Relaxed point defects in Ca5CdO6 (C2/m)

Each is one defect in a periodic cell, named by the atoms that it adds and removes. Nearby atoms may have rearranged, and its site needn't be the most stable one. Unless it was free, the lattice is the bulk crystal's, which may come from another functional.

O in place of one Ca atom (Ca24Cd5O31, charge -1, atomic moments summing to 0.9 μB), loosely relaxed in r2SCAN:
60
Lattice="7.8009 0 -5.5133 0 10.1307 0 6.8258 5.0654 5.513" pbc="T T T"
Ca 7.793 0.06 -5.504
O 5.863 6.757 -4.13
O 8.772 8.431 -4.141
O 5.862 10.111 -4.127
O 8.897 1.52 -3.997
O 5.782 3.439 -4.035
O 8.853 5.2 -4.017
Ca 6.889 1.65 -2.769
Ca 9.689 3.393 -2.823
Ca 3.909 6.751 -2.753
Ca 6.847 8.444 -2.755
Ca 3.866 3.377 -2.73
Cd 6.937 5.169 -2.715
Ca 9.801 6.797 -2.739
Cd 3.904 10.131 -2.744
Cd 9.824 10.078 -2.714
O 4.9 1.693 -1.382
O 2.057 3.361 -1.45
O 7.805 3.37 -1.398
O 10.69 5.043 -1.352
O 4.888 5.076 -1.388
O 1.962 6.769 -1.375
O 4.893 8.431 -1.366
O 10.747 11.85 -1.35
O 7.834 6.814 -1.32
O 10.789 8.445 -1.325
O 7.789 10.117 -1.339
Ca 11.776 10.171 -0.051
Ca 2.876 1.699 -0.008
Ca 5.859 3.397 -0.043
Ca 2.829 5.041 -0.008
Ca 8.789 5.073 0.02
Ca 0.007 6.656 0.001
Ca 5.842 6.742 0.022
Ca 11.733 6.68 -0.043
Ca 2.925 8.469 0.012
Ca 8.803 8.475 0.041
Ca 5.854 10.142 0.012
Ca 8.793 11.797 0.01
Ca 11.716 13.518 -0.011
O 13.636 7.901 0.652
O 3.874 3.392 1.33
O 6.859 5.053 1.339
O 3.892 6.785 1.344
O 6.828 11.862 1.336
O 9.773 6.76 1.365
O 6.838 8.435 1.381
O 3.939 10.126 1.355
O 9.828 10.141 1.35
O 9.748 13.495 1.376
Cd 4.839 5.01 2.683
Ca 4.866 11.865 2.718
Ca 7.789 6.785 2.803
Ca 4.956 8.457 2.822
Cd 7.764 10.097 2.844
Ca 7.788 13.503 2.763
O 5.759 6.576 3.973
O 5.78 10.269 4.022
O 8.749 5.077 4.147
O 5.868 13.497 4.154

O in place of one Ca atom (Ca24Cd5O31, charge -3, atomic moments summing to 0.9 μB), loosely relaxed in r2SCAN:
60
Lattice="7.8009 0 -5.5133 0 10.1307 0 6.8258 5.0654 5.513" pbc="T T T"
Ca 7.775 6.683 -5.493
Cd 8.002 10.04 -4.82
O 8.72 1.869 -4.072
O 5.85 3.378 -4.084
O 8.798 5.034 -4.088
O 5.851 6.745 -4.064
O 8.759 8.176 -4.081
O 5.932 10.126 -4.037
Cd 4.074 0.056 -2.853
Ca 9.798 3.311 -2.696
Ca 3.914 3.399 -2.714
Cd 6.843 5.049 -2.723
Ca 9.796 6.724 -2.655
Ca 3.887 6.805 -2.688
Ca 6.896 1.729 -2.64
Ca 6.889 8.377 -2.623
O 1.959 3.405 -1.371
O 2.645 9.792 -1.388
O 4.917 1.791 -1.339
O 7.826 3.394 -1.292
O 10.741 5.046 -1.28
O 4.858 5.06 -1.313
O 1.954 6.73 -1.295
O 7.85 6.726 -1.286
O 5.012 8.291 -1.293
O 7.675 10.144 -1.273
O 10.755 8.333 -1.217
O 10.794 11.94 -1.204
Ca 2.822 1.544 -0.007
Ca 11.752 6.749 0.043
Ca 14.607 8.409 -0.014
Ca 8.802 8.529 -0.034
Ca 5.807 10.139 0.005
Ca 11.656 10.141 -0.011
Ca 8.795 11.798 0.021
Ca 5.85 3.389 0.097
Ca 2.921 5.01 0.069
Ca 8.812 5.048 0.077
Ca 5.869 6.699 0.068
Ca 11.771 13.522 0.052
Ca 2.974 8.355 0.186
O 3.972 10.144 1.322
O 3.873 3.322 1.377
O 6.877 5.073 1.406
O 3.922 6.679 1.443
O 9.749 6.802 1.401
O 6.787 8.494 1.368
O 9.774 10.149 1.411
O 6.828 11.864 1.429
O 9.772 13.488 1.383
Ca 7.753 6.927 2.693
Ca 4.738 8.541 2.787
Cd 7.769 10.202 2.769
Ca 4.79 11.797 2.775
Cd 5.004 5.094 2.946
Ca 7.826 13.651 2.958
O 5.665 6.984 4.076
O 5.801 10.131 4.171
O 5.803 13.378 4.151
O 7.598 5.516 4.299

O in place of one Cd atom (Ca25Cd4O31, charge +2), loosely relaxed in r2SCAN:
60
Lattice="7.8009 0 -5.5133 0 10.1307 0 6.8258 5.0654 5.513" pbc="T T T"
Ca 7.786 3.422 -5.458
Ca 7.791 10.116 -5.505
Ca 7.784 6.707 -5.446
O 8.928 5.06 -4.246
O 8.748 1.7 -4.115
O 8.771 8.441 -4.138
Ca 6.755 1.653 -2.808
Ca 9.74 3.421 -2.818
Ca 9.693 6.737 -2.772
Ca 6.829 8.386 -2.756
Cd 3.893 10.112 -2.747
Cd 9.738 10.135 -2.742
O 6.591 4.712 -2.155
O 7.399 3.704 -1.502
O 5.316 4.919 -1.473
O 2.008 3.365 -1.367
O 10.636 5.057 -1.397
O 2.022 6.745 -1.382
O 4.896 8.401 -1.351
O 10.725 8.463 -1.381
O 1.947 10.118 -1.357
O 7.778 10.201 -1.357
O 10.65 11.855 -1.382
O 4.892 1.714 -1.333
O 7.902 6.916 -1.243
Ca 11.668 6.694 -0.054
Ca 2.909 1.642 0.012
Ca 2.914 5.07 0.007
Ca 8.766 5.146 0.034
Ca 5.945 6.793 0.042
Ca 2.94 8.447 0.02
Ca 8.81 8.519 0.039
Ca 5.857 10.119 0.015
Ca 11.667 13.557 -0.04
Ca 11.76 10.131 0.066
Ca 8.821 11.715 0.091
Ca 5.8 3.285 0.205
O 12.588 8.287 1.249
O 3.948 6.735 1.345
O 12.598 11.964 1.272
O 9.695 13.493 1.334
O 3.87 3.362 1.387
O 6.833 5.049 1.372
O 9.734 6.753 1.39
O 6.837 8.45 1.413
O 3.919 10.132 1.383
O 9.821 10.145 1.428
O 6.842 11.805 1.397
O 12.661 15.185 1.379
Ca 10.751 8.365 2.71
Ca 10.779 11.891 2.702
Cd 4.879 5.082 2.767
Ca 7.806 6.759 2.795
Ca 4.87 8.444 2.774
Cd 7.808 10.12 2.817
Ca 4.85 11.789 2.817
Ca 7.815 13.496 2.794
O 5.848 6.746 4.142
O 5.845 13.508 4.127
O 5.837 10.132 4.165

O in place of one Cd atom (Ca25Cd4O31, charge -2), loosely relaxed in r2SCAN:
60
Lattice="7.8009 0 -5.5133 0 10.1307 0 6.8258 5.0654 5.513" pbc="T T T"
Ca 7.718 3.418 -5.423
Ca 7.727 6.713 -5.43
O 9.127 5.021 -4.373
O 8.732 1.711 -4.142
O 8.738 8.424 -4.146
O 7.885 5.198 -3.602
Ca 3.965 3.382 -2.755
Ca 3.964 6.746 -2.753
Ca 6.796 1.74 -2.741
Ca 9.636 3.377 -2.726
Ca 9.616 6.73 -2.738
Ca 6.796 8.365 -2.744
Cd 9.719 10.124 -2.714
O 1.947 3.342 -1.371
O 10.625 5.063 -1.427
O 1.948 6.788 -1.369
O 10.707 8.435 -1.383
O 7.756 10.126 -1.356
O 10.708 11.822 -1.385
O 4.864 1.689 -1.341
O 4.823 5.063 -1.326
O 4.863 8.439 -1.341
O 1.902 10.127 -1.339
O 7.861 3.193 -1.219
O 7.854 6.936 -1.199
Ca 3.04 5.061 -0.082
Ca 8.682 5.066 -0.063
Ca 2.9 1.679 0.014
Ca 5.882 3.405 -0.049
Ca 14.585 5.067 0.015
Ca 5.876 6.722 -0.044
Ca 11.636 6.697 -0.029
Ca 2.903 8.448 0.016
Ca 5.844 10.127 0.014
Ca 11.637 13.567 -0.026
Ca 8.79 8.494 0.056
Ca 11.745 10.132 0.097
Ca 8.785 11.762 0.055
O 12.534 8.256 1.26
O 12.517 12.006 1.255
O 3.896 3.337 1.377
O 6.818 5.064 1.378
O 9.712 6.739 1.397
O 3.894 6.785 1.379
O 6.797 8.451 1.417
O 3.895 10.13 1.379
O 9.797 10.13 1.431
O 6.798 11.806 1.413
O 9.705 13.518 1.393
O 12.675 15.193 1.376
Cd 4.838 5.062 2.724
Cd 10.708 5.062 2.742
Ca 7.79 6.762 2.771
Ca 4.841 8.431 2.773
Cd 7.799 10.129 2.814
Ca 4.849 11.826 2.773
Ca 7.785 13.498 2.769
O 5.838 6.761 4.145
O 5.835 13.507 4.144
O 5.819 10.129 4.183

O in place of one Cd atom (Ca25Cd4O31, charge -4), loosely relaxed in r2SCAN:
60
Lattice="7.8009 0 -5.5133 0 10.1307 0 6.8258 5.0654 5.513" pbc="T T T"
Ca 7.762 10.119 -5.486
Ca 7.744 3.466 -5.362
Ca 7.742 6.606 -5.292
O 6.859 5.005 -4.289
O 8.762 1.67 -4.118
O 9.329 5.108 -4.126
O 8.771 8.469 -4.107
O 5.877 10.128 -4.136
Ca 9.676 3.413 -2.766
Ca 6.803 1.744 -2.744
Ca 3.943 3.37 -2.72
Ca 3.976 6.757 -2.737
Ca 9.713 6.758 -2.744
Ca 6.812 8.411 -2.737
Cd 9.764 10.137 -2.684
O 1.957 3.325 -1.352
O 10.625 5.06 -1.397
O 1.975 6.802 -1.367
O 10.761 8.452 -1.36
O 10.746 11.821 -1.374
O 4.865 1.666 -1.309
O 4.838 5.067 -1.301
O 4.872 8.465 -1.314
O 1.903 10.129 -1.33
O 7.787 10.135 -1.312
O 7.889 3.209 -1.239
O 7.896 6.928 -1.243
Ca 5.896 3.412 -0.063
Ca 3.008 5.068 -0.063
Ca 8.684 5.064 -0.07
Ca 11.632 6.649 -0.065
Ca 5.9 6.72 -0.066
Ca 11.636 13.593 -0.062
Ca 2.908 1.677 0.033
Ca 2.907 8.444 0.027
Ca 5.866 10.135 0.034
Ca 8.828 11.781 0.05
Ca 8.829 8.484 0.054
Ca 11.852 10.115 0.228
O 3.957 3.308 1.358
O 6.824 5.065 1.373
O 9.655 6.705 1.399
O 3.98 6.83 1.361
O 12.358 7.968 1.377
O 6.833 8.428 1.377
O 3.91 10.13 1.367
O 6.829 11.839 1.379
O 12.429 12.264 1.358
O 9.675 13.546 1.399
O 9.778 10.134 1.462
Cd 4.834 5.063 2.702
Cd 10.731 5.067 2.725
Ca 7.781 6.764 2.783
Ca 4.884 8.447 2.781
Cd 7.823 10.138 2.807
Ca 4.878 11.825 2.786
Ca 7.785 13.489 2.786
O 5.872 10.136 3.977
O 5.833 6.733 4.131
O 5.829 13.54 4.12

O in place of one Cd atom (Ca25Cd4O31, charge +1, atomic moments summing to 0.9 μB), loosely relaxed in r2SCAN:
60
Lattice="7.8009 0 -5.5133 0 10.1307 0 6.8258 5.0654 5.513" pbc="T T T"
Ca 7.795 3.426 -5.461
Ca 7.772 6.704 -5.436
O 8.934 5.06 -4.233
O 8.736 1.717 -4.119
O 8.758 8.435 -4.146
Ca 6.769 1.635 -2.799
Ca 9.754 3.41 -2.817
Ca 9.698 6.75 -2.773
Ca 6.82 8.382 -2.769
Cd 3.899 10.113 -2.745
Cd 9.74 10.128 -2.74
O 6.586 4.715 -2.172
O 7.399 3.711 -1.516
O 5.31 4.921 -1.485
O 2.014 3.364 -1.366
O 10.629 5.066 -1.396
O 2.028 6.747 -1.384
O 4.894 8.397 -1.352
O 10.738 8.445 -1.367
O 1.946 10.12 -1.361
O 10.66 11.862 -1.374
O 4.893 1.717 -1.331
O 7.774 10.193 -1.343
O 7.882 6.898 -1.244
Ca 11.677 6.696 -0.062
Ca 2.903 1.644 0.017
Ca 2.901 5.074 0.009
Ca 8.773 5.141 0.039
Ca 2.928 8.443 0.022
Ca 8.818 8.511 0.026
Ca 5.852 10.118 0.015
Ca 11.676 13.556 -0.041
Ca 14.617 15.184 0.005
Ca 5.93 6.792 0.05
Ca 11.761 10.142 0.063
Ca 8.833 11.71 0.086
Ca 5.797 3.29 0.205
O 3.94 6.739 1.339
O 12.591 8.293 1.281
O 12.589 11.956 1.278
O 9.692 13.492 1.334
O 3.871 3.36 1.379
O 6.843 5.051 1.365
O 12.667 5.065 1.381
O 9.739 6.755 1.389
O 6.84 8.444 1.399
O 3.925 10.133 1.377
O 9.821 10.136 1.422
O 6.845 11.814 1.385
Ca 10.736 8.362 2.724
Ca 10.779 11.889 2.697
Cd 4.885 5.088 2.774
Ca 7.8 6.765 2.799
Ca 4.864 8.444 2.773
Cd 7.806 10.119 2.818
Ca 4.849 11.791 2.816
Ca 7.809 13.493 2.8
O 5.854 13.5 4.128
O 5.859 6.766 4.151
O 5.833 10.131 4.162

O in place of one Cd atom (Ca25Cd4O31, charge -1, atomic moments summing to 0.9 μB), loosely relaxed in r2SCAN:
60
Lattice="7.8009 0 -5.5133 0 10.1307 0 6.8258 5.0654 5.513" pbc="T T T"
O 8.99 5.038 -4.288
O 8.739 1.719 -4.143
O 8.739 8.403 -4.147
O 5.862 10.12 -4.141
O 7.772 5.152 -3.553
Ca 6.797 1.734 -2.747
Ca 9.709 3.315 -2.694
Ca 3.958 3.387 -2.749
Ca 3.956 6.74 -2.739
Ca 9.668 6.78 -2.692
Ca 6.813 8.389 -2.726
Cd 9.726 10.122 -2.722
O 1.928 3.352 -1.352
O 10.639 5.054 -1.413
O 10.721 8.439 -1.376
O 7.772 10.139 -1.362
O 10.731 11.812 -1.364
O 4.868 1.696 -1.344
O 7.878 3.229 -1.262
O 4.782 5.066 -1.303
O 1.929 6.773 -1.35
O 4.865 8.436 -1.346
O 1.91 10.128 -1.347
O 7.867 6.931 -1.217
Ca 5.871 3.414 -0.053
Ca 2.998 5.062 -0.056
Ca 8.693 5.079 -0.054
Ca 2.904 1.677 0.005
Ca 14.601 5.064 0.01
Ca 5.875 6.722 -0.045
Ca 11.64 6.695 -0.014
Ca 14.529 8.431 0.022
Ca 2.906 8.451 0.01
Ca 5.849 10.13 0.004
Ca 14.548 11.843 -0.01
Ca 11.649 13.561 -0.012
Ca 8.785 8.495 0.061
Ca 11.735 10.114 0.082
Ca 8.784 11.769 0.053
O 12.557 8.267 1.262
O 12.589 11.969 1.267
O 3.866 3.353 1.38
O 6.819 5.061 1.374
O 9.718 6.745 1.4
O 3.862 6.774 1.385
O 6.797 8.451 1.411
O 3.895 10.13 1.376
O 9.795 10.139 1.424
O 6.801 11.82 1.398
O 9.724 13.505 1.388
Cd 4.846 5.069 2.724
Cd 10.718 5.064 2.746
Ca 7.792 6.757 2.761
Ca 4.847 8.43 2.758
Cd 7.796 10.126 2.798
Ca 4.854 11.823 2.752
Ca 7.796 13.507 2.757
O 5.834 6.751 4.14
O 5.835 13.507 4.135
O 5.818 10.133 4.177

O in place of one Cd atom (Ca25Cd4O31, charge -3, atomic moments summing to 0.9 μB), loosely relaxed in r2SCAN:
60
Lattice="7.8009 0 -5.5133 0 10.1307 0 6.8258 5.0654 5.513" pbc="T T T"
Ca 7.748 6.593 -5.293
O 8.757 1.682 -4.156
O 9.194 5.238 -4.214
O 5.86 0.008 -4.139
O 8.761 8.46 -4.129
O 7.094 4.544 -3.847
Ca 6.797 1.871 -2.786
Ca 9.552 3.494 -2.8
Ca 3.903 3.378 -2.715
Ca 3.981 6.756 -2.744
Ca 9.725 6.805 -2.732
Ca 6.822 8.436 -2.742
Cd 9.753 10.174 -2.686
O 1.951 3.331 -1.359
O 10.625 5.053 -1.418
O 1.964 6.797 -1.378
O 10.761 8.473 -1.369
O 10.725 11.838 -1.376
O 4.874 1.7 -1.332
O 4.822 5.077 -1.313
O 7.897 6.94 -1.255
O 4.882 8.459 -1.34
O 1.911 10.129 -1.339
O 7.78 10.155 -1.348
O 7.874 3.218 -1.185
Ca 8.693 5.071 -0.062
Ca 11.62 6.64 -0.067
Ca 5.904 6.729 -0.068
Ca 11.648 13.554 -0.051
Ca 2.921 1.669 0.033
Ca 5.882 3.425 -0.041
Ca 3.014 5.084 -0.043
Ca 2.911 8.447 0.015
Ca 8.829 8.503 0.047
Ca 5.872 10.151 0.005
Ca 8.83 11.773 0.043
Ca 14.587 15.167 0.02
Ca 11.89 10.083 0.249
O 12.311 8.105 1.286
O 12.546 12.086 1.3
O 3.902 3.337 1.371
O 6.827 5.071 1.374
O 9.663 6.714 1.395
O 3.971 6.83 1.369
O 6.834 8.464 1.401
O 3.922 10.137 1.368
O 9.806 10.143 1.448
O 6.809 11.819 1.408
O 9.721 13.529 1.402
Cd 4.834 5.056 2.71
Cd 10.731 5.08 2.732
Ca 7.782 6.746 2.758
Ca 4.872 8.459 2.77
Cd 7.808 10.16 2.804
Ca 4.846 11.839 2.802
Ca 7.789 13.486 2.778
O 5.831 6.734 4.124
O 5.846 10.133 4.131
O 5.837 13.523 4.125
Ca 6.821 8.425 5.498

Ca in place of one O atom (Ca26Cd5O29, charge +2), loosely relaxed in r2SCAN:
60
Lattice="7.8009 0 -5.5133 0 10.1307 0 6.8258 5.0654 5.513" pbc="T T T"
Ca 7.762 3.444 -5.473
O 8.858 5.158 -4.251
O 8.742 8.448 -4.178
O 8.73 1.734 -4.111
Ca 6.302 1.606 -2.953
Ca 10.037 3.781 -2.982
Cd 9.942 9.829 -2.917
Ca 9.698 6.801 -2.778
Ca 6.804 8.411 -2.766
Ca 3.852 3.424 -2.719
Ca 4.019 6.761 -2.714
Cd 6.997 4.756 -2.495
Ca 8.654 12.017 -2.009
O 10.688 5.132 -1.384
O 4.885 8.468 -1.369
O 10.724 8.46 -1.376
O 10.665 11.891 -1.371
O 1.899 0.021 -1.341
O 4.813 1.717 -1.333
O 1.931 3.379 -1.326
O 4.871 5.094 -1.344
O 7.839 6.859 -1.328
O 7.735 10.238 -1.325
Ca 2.935 5.155 -0.101
Ca 11.649 6.773 -0.092
Ca 2.929 8.443 -0.058
Ca 2.891 1.687 -0.002
Ca 14.588 5.084 -0.006
Ca 5.878 6.769 0.002
Ca 8.769 8.494 0.022
Ca 5.821 10.154 0.016
Ca 11.717 10.157 0.042
Ca 14.576 11.827 0.008
Ca 11.664 13.543 -0.016
Ca 5.774 3.434 0.06
Ca 8.812 5.194 0.076
Ca 8.775 11.709 0.543
O 3.942 3.396 1.312
O 12.607 5.02 1.303
O 12.566 8.406 1.295
O 3.929 10.141 1.348
O 12.637 11.893 1.328
O 6.864 5.101 1.36
O 3.889 6.794 1.374
O 9.754 6.802 1.403
O 6.832 8.482 1.388
O 6.759 11.878 1.401
O 9.696 13.53 1.376
O 9.8 10.099 1.459
Cd 4.964 5.163 2.752
Ca 7.804 6.804 2.782
Ca 4.918 8.438 2.754
Ca 4.859 11.841 2.772
Ca 7.742 13.566 2.813
Cd 10.612 15.152 2.778
Cd 7.735 10.097 2.881
O 8.775 11.867 4.078
O 5.808 13.543 4.127
O 5.865 6.804 4.16
O 5.79 10.157 4.153

Ca in place of one O atom (Ca26Cd5O29, charge +4), loosely relaxed in r2SCAN:
60
Lattice="7.8009 0 -5.5133 0 10.1307 0 6.8258 5.0654 5.513" pbc="T T T"
Ca 7.781 3.414 -5.47
O 8.738 8.454 -4.157
O 5.865 3.391 -4.075
O 8.753 5.105 -4.122
O 8.711 1.784 -3.981
Ca 6.325 1.48 -2.997
Ca 10.148 3.737 -3.037
Cd 6.753 5.222 -2.86
Cd 9.874 9.938 -2.86
Ca 9.724 6.81 -2.773
Ca 6.807 8.447 -2.773
Ca 3.88 3.383 -2.69
Ca 3.966 6.786 -2.701
Ca 8.544 2.129 -1.887
O 4.957 5.081 -1.38
O 10.615 5.087 -1.365
O 7.801 6.757 -1.378
O 4.889 8.47 -1.379
O 10.712 8.452 -1.361
O 10.575 11.898 -1.41
O 1.909 0.015 -1.348
O 4.895 1.735 -1.327
O 1.949 3.369 -1.288
O 7.777 10.332 -1.349
Ca 2.947 5.145 -0.106
Ca 11.659 6.753 -0.105
Ca 2.917 1.659 -0.005
Ca 14.6 5.063 -0.016
Ca 5.873 6.774 0.021
Ca 2.924 8.458 -0.019
Ca 8.774 8.469 0.022
Ca 11.7 10.125 0.005
Ca 5.823 10.159 0.022
Ca 11.642 13.513 -0.045
Ca 5.774 3.438 0.074
Ca 8.839 5.236 0.131
Ca 8.798 11.579 0.581
O 3.992 3.392 1.267
O 6.885 5.092 1.336
O 12.637 11.869 1.337
O 9.657 13.489 1.314
O 12.577 15.102 1.265
O 3.885 6.742 1.377
O 9.79 6.792 1.41
O 6.846 8.479 1.38
O 3.913 10.135 1.367
O 6.774 11.887 1.363
O 9.852 10.027 1.481
Cd 5.009 5.168 2.752
Ca 7.812 6.806 2.794
Ca 4.895 8.44 2.75
Ca 4.883 11.812 2.76
Ca 7.747 13.551 2.792
Cd 10.6 15.117 2.78
Cd 7.734 10.05 2.904
O 8.777 11.841 4.091
O 5.8 13.536 4.113
O 5.864 6.797 4.174
O 5.794 10.146 4.168
Ca 6.799 11.846 5.482

Ca in place of one O atom (Ca26Cd5O29, charge +3, atomic moments summing to 0.4 μB), relaxed in r2SCAN:
60
Lattice="7.8009 0 -5.5133 0 10.1307 0 6.8258 5.0654 5.513" pbc="T T T"
Ca 7.771 3.425 -5.483
O 8.799 5.125 -4.181
O 8.744 8.447 -4.167
O 8.725 1.754 -4.067
Ca 6.308 1.564 -2.968
Ca 10.091 3.756 -2.993
Cd 9.92 9.867 -2.892
Cd 6.812 5.11 -2.772
Ca 9.719 6.805 -2.774
Ca 6.811 8.443 -2.76
Ca 3.852 3.406 -2.707
Ca 3.979 6.779 -2.699
Ca 8.621 12.089 -1.965
O 4.905 5.09 -1.365
O 10.671 5.111 -1.37
O 7.817 6.804 -1.36
O 4.888 8.469 -1.371
O 10.721 8.451 -1.367
O 10.642 11.89 -1.382
O 1.904 0.018 -1.339
O 4.843 1.723 -1.332
O 1.938 3.377 -1.311
O 7.753 10.257 -1.337
Ca 2.939 5.147 -0.095
Ca 11.655 6.763 -0.091
Ca 2.904 1.678 -0.002
Ca 5.788 3.44 0.048
Ca 14.597 5.079 -0.006
Ca 5.871 6.773 0.016
Ca 2.931 8.451 -0.039
Ca 8.768 8.475 0.021
Ca 11.699 10.138 0.014
Ca 5.821 10.155 0.023
Ca 14.598 11.836 -0.015
Ca 11.662 13.528 -0.015
Ca 8.814 5.191 0.081
Ca 8.78 11.662 0.563
O 3.967 3.402 1.295
O 12.601 5.001 1.297
O 6.873 5.096 1.351
O 3.885 6.769 1.378
O 9.767 6.791 1.397
O 12.624 8.441 1.359
O 6.839 8.475 1.384
O 3.923 10.139 1.358
O 12.664 11.839 1.371
O 6.764 11.877 1.395
O 9.696 13.507 1.369
O 9.818 10.069 1.465
Cd 4.986 5.159 2.755
Ca 7.81 6.797 2.785
Ca 4.912 8.439 2.752
Ca 4.872 11.831 2.765
Ca 7.742 13.563 2.809
Cd 10.602 15.141 2.781
Cd 7.732 10.077 2.885
O 8.775 11.853 4.093
O 5.806 13.533 4.135
O 5.864 6.798 4.165
O 5.791 10.154 4.161

Ca in place of one O atom (Ca26Cd5O29, charge +1, atomic moments summing to 0.7 μB), loosely relaxed in r2SCAN:
60
Lattice="7.8009 0 -5.5133 0 10.1307 0 6.8258 5.0654 5.513" pbc="T T T"
Ca 7.795 0.04 -5.482
O 8.745 8.32 -4.259
O 8.65 1.888 -4.237
O 8.842 5.144 -4.235
Cd 10.077 9.559 -3.008
Ca 6.359 1.715 -2.881
Ca 9.952 3.739 -2.903
Ca 9.699 6.734 -2.768
Ca 6.834 8.434 -2.751
Ca 4.004 6.767 -2.735
Cd 6.983 4.768 -2.498
Ca 8.848 11.664 -2.166
O 10.689 5.138 -1.357
O 4.892 8.452 -1.385
O 1.906 0.025 -1.333
O 4.774 1.76 -1.334
O 4.832 5.101 -1.333
O 7.843 6.865 -1.321
O 10.801 8.335 -1.345
O 10.71 12.05 -1.254
O 7.63 10.238 -1.23
Ca 2.905 5.141 -0.079
Ca 2.942 8.412 -0.111
Ca 2.856 1.697 0.018
Ca 5.879 6.767 -0.008
Ca 11.683 6.758 -0.043
Ca 8.772 8.517 -0.002
Ca 14.562 8.545 0.013
Ca 5.813 10.166 0.023
Ca 11.683 10.183 0.013
Ca 14.556 11.811 -0.003
Ca 11.694 13.592 0.041
Ca 5.738 3.439 0.074
Ca 8.811 5.196 0.087
Ca 8.741 11.825 0.456
O 3.892 3.4 1.347
O 12.538 8.455 1.314
O 3.996 10.098 1.289
O 12.645 11.892 1.35
O 6.851 5.097 1.36
O 12.668 5.074 1.376
O 3.892 6.791 1.367
O 9.746 6.81 1.404
O 6.847 8.46 1.387
O 9.763 10.161 1.403
O 6.743 11.912 1.427
O 9.701 13.575 1.43
Cd 4.936 5.149 2.77
Cd 10.645 5.062 2.802
Ca 7.81 6.8 2.783
Ca 4.961 8.405 2.751
Ca 10.645 8.523 2.771
Cd 7.733 10.129 2.828
Ca 4.817 11.848 2.79
Ca 7.732 13.575 2.828
O 5.874 6.782 4.15
O 5.765 10.167 4.122
O 8.768 11.849 4.066
O 5.811 13.56 4.142
O 8.743 8.47 4.154

Cd in place of one O atom (Ca25Cd6O29, charge +2), loosely relaxed in r2SCAN:
60
Lattice="7.8009 0 -5.5133 0 10.1307 0 6.8258 5.0654 5.513" pbc="T T T"
Ca 7.809 3.401 -5.5
O 8.742 8.421 -4.169
O 8.737 1.695 -4.132
O 5.872 3.396 -4.123
O 8.763 5.083 -4.145
Cd 6.676 5.37 -3.114
Ca 6.737 1.486 -2.879
Ca 9.888 3.343 -2.844
Ca 9.736 6.755 -2.76
Ca 6.827 8.441 -2.766
Cd 9.73 10.118 -2.774
Ca 3.946 3.395 -2.71
Cd 3.91 10.108 -2.683
Cd 7.559 3.72 -1.429
O 4.933 5.048 -1.36
O 10.661 5.085 -1.369
O 7.802 6.709 -1.385
O 1.963 6.769 -1.38
O 4.892 8.427 -1.378
O 10.725 8.421 -1.369
O 7.776 10.128 -1.374
O 10.687 11.826 -1.381
O 4.93 1.719 -1.332
O 1.968 3.367 -1.34
Ca 11.668 10.118 -0.061
Ca 11.657 13.553 -0.059
Ca 2.888 1.62 -0.017
Ca 2.893 5.097 -0.027
Ca 5.874 6.716 -0.001
Ca 11.727 6.781 -0.026
Ca 2.931 8.451 0.015
Ca 8.776 8.468 0.005
Ca 5.859 10.12 0.014
Ca 8.827 11.674 0.108
Ca 8.968 5.256 0.25
Ca 5.604 3.348 0.265
O 12.588 11.953 1.248
O 6.878 5.047 1.329
O 12.653 5.031 1.318
O 3.812 3.335 1.393
O 3.899 6.73 1.37
O 9.811 6.853 1.448
O 6.839 8.424 1.374
O 3.911 10.124 1.366
O 9.797 10.112 1.392
O 6.809 11.825 1.374
O 9.726 13.496 1.355
Ca 4.871 8.43 2.735
Ca 7.797 13.507 2.736
Cd 4.881 5.133 2.801
Ca 7.796 6.8 2.792
Cd 7.795 10.1 2.78
Ca 4.87 11.753 2.794
Ca 10.703 11.854 2.771
O 8.761 5.058 4.129
O 5.831 13.517 4.083
O 5.864 6.78 4.154
O 5.823 10.125 4.152
Ca 6.835 11.848 5.431
Ca 6.825 15.172 5.472

Cd in place of one O atom (Ca25Cd6O29, charge +4), loosely relaxed in r2SCAN:
60
Lattice="7.8009 0 -5.5133 0 10.1307 0 6.8258 5.0654 5.513" pbc="T T T"
O 8.847 5.018 -4.178
O 8.753 8.399 -4.169
O 8.725 1.692 -4.129
Cd 6.786 5.074 -3.7
Ca 6.763 1.505 -2.851
Ca 9.815 3.323 -2.821
Ca 9.757 6.753 -2.764
Ca 6.847 8.415 -2.76
Cd 9.712 10.095 -2.789
Ca 3.949 3.358 -2.713
Ca 3.939 6.75 -2.733
Cd 3.979 10.091 -2.636
O 2.003 3.321 -1.366
O 10.658 5.017 -1.377
O 2.004 6.747 -1.387
O 10.719 8.392 -1.374
O 7.795 10.157 -1.352
O 10.639 11.839 -1.373
O 4.963 1.695 -1.322
O 4.889 4.994 -1.279
O 7.907 6.805 -1.303
O 4.922 8.398 -1.332
Cd 6.991 4.941 -1.217
Ca 11.565 10.112 -0.138
Ca 2.891 1.592 0.004
Ca 2.914 5.056 -0.009
Ca 11.752 6.74 -0.047
Ca 2.918 8.454 0.013
Ca 8.804 8.469 0.048
Ca 5.88 10.102 0.036
Ca 11.721 13.486 -0.042
Ca 8.829 11.666 0.143
Ca 5.752 6.911 0.186
Ca 5.594 3.162 0.289
Ca 9.206 5.166 0.32
O 7.005 4.913 1.01
O 12.684 8.319 1.335
O 12.641 11.898 1.28
O 12.664 15.148 1.34
O 3.804 3.325 1.441
O 3.892 6.716 1.417
O 6.848 8.427 1.43
O 3.92 10.11 1.381
O 9.823 10.103 1.409
O 6.835 11.781 1.402
O 9.791 13.422 1.373
O 9.854 6.835 1.469
Ca 7.846 13.475 2.719
Cd 4.793 5.057 2.822
Ca 7.858 6.756 2.762
Ca 4.863 8.45 2.79
Cd 7.829 10.094 2.794
Ca 4.851 11.733 2.817
O 5.859 13.513 4.044
O 5.878 6.702 4.076
O 8.774 15.166 4.106
O 5.82 10.11 4.236
Ca 6.897 8.336 5.383
Ca 6.895 11.897 5.36
Ca 6.829 15.153 5.476
